Relaxed structures: P4/mmm TiAl(001) on P63/mmc MoS2(0001)

8 cells of TiAl(001) on 7 of MoS2(0001), with [010] along [1-100]; the film is strained by −1.0% and −2.0% in the plane and +1.8% along its normal. The learned potential PET-MAD placed the film on the substrate, for up to three pairs of terminations. DFT then relaxed up to 6 Å on each side of the interface, with the rest of the substrate held and the rest of the film rigid, and the same atoms of each slab alone.

The interface (24 Al, 28 Mo, 56 S and 24 Ti atoms), relaxed in r2SCAN+rVV10:
132
Lattice="0 5.4989 0 -11.1117 -2.7494 0 0 0 48" pbc="T T F"
S -9.525 -1.832 7.189
S -7.938 0.918 7.189
S -4.763 0.918 7.189
S -1.589 0.918 7.189
S -6.351 3.667 7.189
S -3.176 3.667 7.189
S -0.001 3.667 7.189
Mo -7.939 -0.916 8.744
Mo -4.764 -0.916 8.744
Mo -9.526 1.833 8.744
Mo -6.352 1.833 8.744
Mo -3.177 1.833 8.744
Mo -0.002 1.833 8.744
Mo -1.59 4.583 8.744
S -9.526 -1.831 10.3
S -7.939 0.918 10.3
S -4.764 0.918 10.3
S -1.589 0.918 10.3
S -6.352 3.668 10.3
S -3.177 3.668 10.3
S -0.002 3.668 10.3
S -7.937 -0.916 13.35
S -4.762 -0.916 13.35
S -9.524 1.833 13.35
S -6.349 1.833 13.35
S -3.175 1.833 13.35
S 0 1.833 13.35
S -1.587 4.582 13.35
Mo -9.524 -1.833 14.905
Mo -7.937 0.916 14.905
Mo -4.762 0.916 14.905
Mo -1.587 0.916 14.905
Mo -6.349 3.666 14.905
Mo -3.175 3.666 14.905
Mo 0 3.666 14.905
S -7.937 -0.916 16.461
S -4.762 -0.916 16.461
S -9.524 1.833 16.461
S -6.349 1.833 16.461
S -3.175 1.833 16.461
S 0 1.833 16.461
S -1.587 4.582 16.461
S -9.524 -1.833 19.551
S -7.937 0.916 19.551
S -4.762 0.916 19.551
S -1.587 0.916 19.551
S -6.349 3.666 19.551
S -3.175 3.666 19.551
S 0 3.666 19.551
Mo -7.937 -0.916 21.107
Mo -4.762 -0.916 21.107
Mo -9.524 1.833 21.107
Mo -6.349 1.833 21.107
Mo -3.175 1.833 21.107
Mo 0 1.833 21.107
Mo -1.587 4.582 21.107
S -9.524 -1.833 22.662
S -7.937 0.916 22.662
S -4.762 0.916 22.662
S -1.587 0.916 22.662
S -6.349 3.666 22.662
S -3.175 3.666 22.662
S 0 3.666 22.662
S -7.945 -0.978 25.727
S -6.345 1.772 25.727
S -4.721 -0.983 25.769
S -9.569 1.768 25.768
S -3.172 1.778 25.779
S -0.007 1.778 25.78
S -1.589 4.517 25.832
Mo -9.513 -1.888 27.288
Mo -7.951 0.866 27.253
Mo -4.776 0.862 27.288
Mo -1.591 0.882 27.324
Mo -6.341 3.616 27.254
Mo -3.163 3.585 27.338
Mo -0.015 3.585 27.339
S -7.878 -0.937 28.912
S -6.415 1.813 28.913
S -11.091 -0.987 28.973
S -4.732 -0.988 28.994
S -9.559 1.76 28.993
S -3.2 1.766 28.973
S -1.587 4.751 29.36
Ti -7.995 0.835 30.488
Ti -6.298 3.59 30.484
Ti -9.12 -1.97 30.566
Ti -11.058 0.839 30.632
Ti -5.164 0.781 30.563
Ti -3.226 3.598 30.633
Ti -2.801 0.826 31.114
Ti -0.377 0.813 31.109
Al -7.131 -0.542 32.743
Al -7.154 2.206 32.745
Al -4.398 -0.593 32.827
Al -9.869 -0.515 32.807
Al -9.889 2.152 32.827
Al -4.417 2.237 32.809
Al -1.586 2.303 32.918
Al -1.589 4.87 32.971
Ti -8.54 -1.927 34.902
Ti -8.491 0.821 34.871
Ti -5.746 0.821 34.904
Ti -2.99 0.828 34.887
Ti -0.184 0.826 34.888
Ti -5.795 3.569 34.87
Ti -3.005 3.572 34.909
Ti -0.171 3.568 34.907
Al -9.921 -0.553 36.929
Al -7.143 -0.553 36.929
Al -4.365 -0.553 36.929
Al -9.921 2.196 36.929
Al -7.143 2.196 36.929
Al -4.365 2.196 36.929
Al -1.587 2.196 36.929
Al -1.587 4.945 36.929
Ti -8.532 -1.928 39.003
Ti -8.532 0.821 39.003
Ti -5.754 0.821 39.003
Ti -2.976 0.821 39.003
Ti -0.199 0.821 39.003
Ti -5.754 3.571 39.003
Ti -2.976 3.571 39.003
Ti -0.199 3.571 39.003
Al -9.923 -0.553 40.966
Al -7.145 -0.553 40.966
Al -4.367 -0.553 40.966
Al -9.923 2.197 40.966
Al -7.145 2.197 40.966
Al -4.367 2.197 40.966
Al -1.589 2.197 40.966
Al -1.589 4.946 40.966

The strained slab of P4/mmm TiAl(001) alone (24 Al and 24 Ti atoms), relaxed in r2SCAN+rVV10:
48
Lattice="0 5.4989 0 -11.1117 -2.7494 0 0 0 24" pbc="T T F"
Ti -8.539 -2.064 6.899
Ti -8.539 0.686 6.899
Ti -5.761 0.686 6.899
Ti -2.983 0.686 6.899
Ti -0.205 0.686 6.899
Ti -5.761 3.435 6.899
Ti -2.983 3.435 6.899
Ti -0.205 3.435 6.899
Al -9.928 -0.689 8.88
Al -7.15 -0.689 8.88
Al -4.372 -0.689 8.88
Al -9.928 2.061 8.88
Al -7.15 2.061 8.88
Al -4.372 2.061 8.88
Al -1.594 2.061 8.88
Al -1.594 4.81 8.88
Ti -8.539 -2.064 10.97
Ti -8.539 0.686 10.97
Ti -5.761 0.686 10.97
Ti -2.983 0.686 10.97
Ti -0.205 0.686 10.97
Ti -5.761 3.435 10.97
Ti -2.983 3.435 10.97
Ti -0.205 3.435 10.97
Al -9.927 -0.689 13.008
Al -7.149 -0.689 13.008
Al -4.372 -0.689 13.008
Al -9.927 2.061 13.008
Al -7.149 2.061 13.008
Al -4.372 2.06 13.008
Al -1.594 2.061 13.008
Al -1.594 4.81 13.008
Ti -8.539 -2.064 15.082
Ti -8.539 0.686 15.082
Ti -5.761 0.686 15.082
Ti -2.983 0.686 15.082
Ti -0.205 0.686 15.082
Ti -5.761 3.435 15.082
Ti -2.983 3.435 15.082
Ti -0.205 3.435 15.082
Al -9.93 -0.688 17.045
Al -7.152 -0.688 17.045
Al -4.374 -0.688 17.045
Al -9.93 2.061 17.045
Al -7.152 2.061 17.045
Al -4.374 2.061 17.045
Al -1.596 2.061 17.045
Al -1.596 4.81 17.045

The interface (24 Al, 28 Mo, 56 S and 24 Ti atoms), relaxed in r2SCAN+rVV10:
132
Lattice="0 5.4989 0 -11.1117 -2.7494 0 0 0 48" pbc="T T F"
S -9.525 -1.832 7.02
S -7.938 0.918 7.02
S -4.763 0.918 7.02
S -1.589 0.918 7.02
S -6.351 3.667 7.02
S -3.176 3.667 7.02
S -0.001 3.667 7.02
Mo -7.939 -0.916 8.575
Mo -4.764 -0.916 8.575
Mo -9.526 1.833 8.575
Mo -6.352 1.833 8.575
Mo -3.177 1.833 8.575
Mo -0.002 1.833 8.575
Mo -1.59 4.583 8.575
S -9.526 -1.831 10.131
S -7.939 0.918 10.131
S -4.764 0.918 10.131
S -1.589 0.918 10.131
S -6.352 3.668 10.131
S -3.177 3.668 10.131
S -0.002 3.668 10.131
S -7.937 -0.916 13.18
S -4.762 -0.916 13.18
S -9.524 1.833 13.18
S -6.349 1.833 13.18
S -3.175 1.833 13.18
S 0 1.833 13.18
S -1.587 4.582 13.18
Mo -9.524 -1.833 14.736
Mo -7.937 0.916 14.736
Mo -4.762 0.916 14.736
Mo -1.587 0.916 14.736
Mo -6.349 3.666 14.736
Mo -3.175 3.666 14.736
Mo 0 3.666 14.736
S -7.937 -0.916 16.292
S -4.762 -0.916 16.292
S -9.524 1.833 16.292
S -6.349 1.833 16.292
S -3.175 1.833 16.292
S 0 1.833 16.292
S -1.587 4.582 16.292
S -9.524 -1.833 19.382
S -7.937 0.916 19.382
S -4.762 0.916 19.382
S -1.587 0.916 19.382
S -6.349 3.666 19.382
S -3.175 3.666 19.382
S 0 3.666 19.382
Mo -7.937 -0.916 20.937
Mo -4.762 -0.916 20.937
Mo -9.524 1.833 20.937
Mo -6.349 1.833 20.937
Mo -3.175 1.833 20.937
Mo 0 1.833 20.937
Mo -1.587 4.582 20.937
S -9.524 -1.833 22.493
S -7.937 0.916 22.493
S -4.762 0.916 22.493
S -1.587 0.916 22.493
S -6.349 3.666 22.493
S -3.175 3.666 22.493
S 0 3.666 22.493
S -11.108 -0.916 25.481
S -7.921 -0.907 25.486
S -4.744 -0.899 25.513
S -9.534 1.844 25.489
S -6.345 1.835 25.481
S -3.17 1.832 25.488
S -1.595 4.601 25.516
Mo -9.518 -1.812 27.036
Mo -11.107 0.902 27.043
Mo -7.936 0.933 27.035
Mo -4.759 0.962 27.049
Mo -1.583 0.966 27.049
Mo -6.346 3.657 27.041
Mo -3.172 3.633 27.062
S -7.897 -0.894 28.616
S -4.747 -0.895 28.605
S -9.552 1.855 28.611
S -1.59 4.605 28.604
S -11.062 -0.886 28.67
S -6.394 1.862 28.657
S -3.177 1.872 28.737
Al -10.136 -0.796 31.012
Al -7.347 -0.8 31.001
Al -4.54 -0.802 31.012
Al -10.04 1.949 31.002
Al -7.245 1.952 31.007
Al -4.491 1.953 31.041
Al -1.771 1.953 31.047
Al -1.737 4.697 31.013
Ti -8.681 0.579 32.884
Ti -5.908 0.575 32.898
Ti -3.135 0.572 32.917
Ti -0.36 0.574 32.903
Ti -8.7 3.328 32.884
Ti -5.923 3.328 32.896
Ti -3.137 3.328 32.914
Ti -0.349 3.328 32.9
Al -10.076 -0.798 35.014
Al -7.303 -0.798 35.014
Al -4.527 -0.798 35.023
Al -10.078 1.953 35.016
Al -7.305 1.953 35.014
Al -4.528 1.951 35.02
Al -1.743 1.951 35.02
Al -1.744 4.701 35.024
Ti -8.691 0.577 37.076
Ti -5.913 0.577 37.076
Ti -3.135 0.577 37.076
Ti -0.357 0.577 37.076
Ti -8.691 3.327 37.076
Ti -5.913 3.327 37.076
Ti -3.135 3.327 37.076
Ti -0.357 3.327 37.076
Al -10.08 -0.795 39.121
Al -7.302 -0.795 39.121
Al -4.524 -0.795 39.121
Al -10.08 1.954 39.121
Al -7.302 1.954 39.121
Al -4.524 1.954 39.121
Al -1.746 1.954 39.121
Al -1.746 4.704 39.121
Ti -8.695 0.575 41.081
Ti -5.917 0.575 41.081
Ti -3.139 0.575 41.081
Ti -0.361 0.575 41.081
Ti -8.695 3.325 41.081
Ti -5.917 3.325 41.081
Ti -3.139 3.325 41.081
Ti -0.361 3.325 41.081

The strained slab of P4/mmm TiAl(001) alone (24 Al and 24 Ti atoms), relaxed in r2SCAN+rVV10:
48
Lattice="0 5.4989 0 -11.1117 -2.7494 0 0 0 24" pbc="T T F"
Al -10.077 -0.788 6.975
Al -7.299 -0.788 6.976
Al -4.521 -0.788 6.976
Al -10.077 1.962 6.975
Al -7.299 1.962 6.975
Al -4.521 1.962 6.975
Al -1.743 1.962 6.975
Al -1.743 4.711 6.976
Ti -8.688 0.587 8.895
Ti -5.91 0.587 8.895
Ti -3.132 0.587 8.895
Ti -0.354 0.587 8.895
Ti -8.688 3.337 8.895
Ti -5.91 3.336 8.895
Ti -3.132 3.336 8.895
Ti -0.354 3.336 8.895
Al -10.077 -0.788 10.998
Al -7.299 -0.788 10.998
Al -4.521 -0.788 10.998
Al -10.077 1.962 10.998
Al -7.299 1.962 10.998
Al -4.521 1.962 10.998
Al -1.743 1.962 10.998
Al -1.743 4.711 10.998
Ti -8.688 0.587 13.041
Ti -5.91 0.587 13.041
Ti -3.132 0.587 13.041
Ti -0.354 0.587 13.041
Ti -8.688 3.336 13.041
Ti -5.91 3.336 13.041
Ti -3.132 3.337 13.041
Ti -0.354 3.336 13.041
Al -10.077 -0.785 15.087
Al -7.299 -0.785 15.087
Al -4.521 -0.785 15.087
Al -10.077 1.964 15.087
Al -7.299 1.964 15.087
Al -4.521 1.964 15.087
Al -1.743 1.964 15.087
Al -1.743 4.713 15.087
Ti -8.692 0.585 17.047
Ti -5.914 0.585 17.047
Ti -3.136 0.585 17.047
Ti -0.358 0.585 17.047
Ti -8.692 3.335 17.047
Ti -5.914 3.335 17.047
Ti -3.136 3.335 17.047
Ti -0.358 3.335 17.047
